Relaxed structures: Cu11Sb3 with Au on 10 of 22 Cu sites and Zn on 3 of 6 Sb sites

The cell and atoms relaxed within their starting symmetry. The learned potential PET-MAD chose the sites of any additives.

The crystal (Au10Cu12Sb3Zn3), relaxed in r2SCAN:
28
Lattice="6.6232 -0.1334 0.0241 0.5898 6.6252 -0.0025 1.8401 1.614 9.7674" pbc="T T T"
Sb 1.466 4.305 0.006
Zn 4.431 0.936 0.055
Au 4.302 3.481 0.108
Cu 2.384 2.031 1.244
Au 5.856 5.417 1.352
Cu 3.292 6.029 1.502
Cu 6.341 2.669 1.61
Sb 0.719 0.649 2.846
Au 4.342 1.197 2.864
Zn 4.29 3.813 2.85
Au 1.708 4.132 2.924
Cu 3.338 5.988 4.123
Au 6.034 5.375 4.183
Cu 6.326 2.626 4.262
Cu 2.348 2.021 4.438
Au 4.09 3.647 5.544
Cu 1.522 4.314 5.545
Cu 4.535 1.028 5.566
Cu 7.781 7.074 5.559
Au 3.178 6.137 6.748
Zn 2.442 2.172 6.98
Au 6.481 2.561 6.957
Sb 6.102 5.447 6.974
Cu 8.255 4.338 8.193
Cu 4.215 3.769 8.319
Cu 7.837 7.033 8.407
Au 5.143 7.762 8.481
Au 2.251 2.408 9.625
